Relaxed structures from a DFT study of the aqueous cleavage of the Si-C bond of Si(OH)3-C(SiH3)3 (a cluster model of SiC or SiCO) by water; 3 further explicit waters

They can include metastable forms and fragments. Learned potentials proposed many of the starting structures.

The reactants' complex (1 C, 20 H, 7 O and 4 Si atoms, singlet), relaxed in B3LYP-D4 in a continuum of water:
32
pbc="F F F"
O -0.504 0.277 1.418
Si -0.014 -0.372 0.006
O -0.894 0.416 -1.167
O 1.583 -0.19 -0.275
C -0.405 -2.187 0.009
Si 0.073 -2.955 1.664
Si -2.249 -2.466 -0.272
Si 0.546 -3.063 -1.365
O 0.689 3.894 0.1
O 2.535 2.2 -0.988
O 0.749 2.42 2.397
O -1.667 3.047 -0.903
H -0.026 1.068 1.794
H -0.713 0.21 -2.097
H 1.94 0.7 -0.551
H 1.362 -2.408 2.155
H 0.222 -4.425 1.502
H -0.978 -2.706 2.683
H -2.616 -3.835 0.173
H -2.583 -2.34 -1.714
H -3.061 -1.491 0.497
H 0.547 -2.247 -2.605
H -0.106 -4.364 -1.665
H 1.948 -3.328 -0.957
H -0.208 3.675 -0.271
H 0.774 4.858 0.061
H 1.893 2.878 -0.66
H 2.549 2.306 -1.951
H 0.79 3.034 1.624
H 1.673 2.22 2.612
H -2.39 3.087 -0.258
H -1.459 2.088 -0.996

The products' complex (1 C, 20 H, 7 O and 4 Si atoms, singlet), relaxed in B3LYP-D4 in a continuum of water:
32
pbc="F F F"
O 1.859 -0.14 -0.27
Si 1.717 -1.618 0.395
O 2.31 -2.684 -0.718
O 0.191 -1.986 0.827
C -0.888 1.437 1.076
Si 0.578 2.01 2.096
Si -1.429 2.682 -0.216
Si -2.298 0.802 2.134
O -1.659 -1.461 -1.064
O 2.674 -1.725 1.715
O 1.606 -2.064 -3.388
O 0.204 0.047 -2.41
H 1.274 0.075 -1.04
H 2.244 -3.633 -0.532
H -0.529 0.564 0.504
H 1.587 2.709 1.261
H 0.122 2.959 3.148
H 1.227 0.858 2.772
H -0.335 2.935 -1.188
H -1.792 3.975 0.423
H -2.616 2.186 -0.961
H -1.793 -0.071 3.226
H -3.041 1.931 2.752
H -3.25 0.015 1.306
H -2.423 -0.963 -0.735
H -1.144 -0.821 -1.609
H -0.54 -1.817 0.172
H 2.432 -1.211 2.501
H 1.885 -2.38 -2.501
H 1.057 -2.778 -3.747
H 0.664 -0.654 -2.939
H 0.106 0.819 -2.987

An intermediate (1 C, 20 H, 7 O and 4 Si atoms, singlet), relaxed in B3LYP-D4 in a continuum of water:
32
pbc="F F F"
O 0.88 0.767 -2.377
Si 0.391 0.641 -0.729
O 0.979 2.121 -0.212
O -1.263 0.489 -1.061
C 1.391 -0.933 -0.393
Si 2.911 -0.966 -1.523
Si 1.97 -1.111 1.395
Si 0.341 -2.432 -0.829
O -2.391 -0.854 1.909
O -1.567 2.793 1.974
O -0.245 0.59 1.183
O -3.343 1.321 0.473
H 0.596 1.559 -2.858
H 1.49 2.587 -0.888
H -1.446 0.427 -2.01
H 3.865 -1.989 -1.01
H 3.636 0.328 -1.518
H 2.594 -1.365 -2.915
H 3.06 -2.124 1.448
H 0.907 -1.613 2.299
H 2.534 0.151 1.932
H 1.15 -3.675 -0.692
H -0.831 -2.558 0.072
H -0.148 -2.361 -2.228
H -2.477 -1.682 1.411
H -2.987 -0.218 1.455
H -1.304 3.62 1.542
H -2.339 2.465 1.457
H -0.589 1.471 1.498
H -0.973 -0.052 1.414
H -4.14 1.541 -0.031
H -2.653 1.063 -0.189
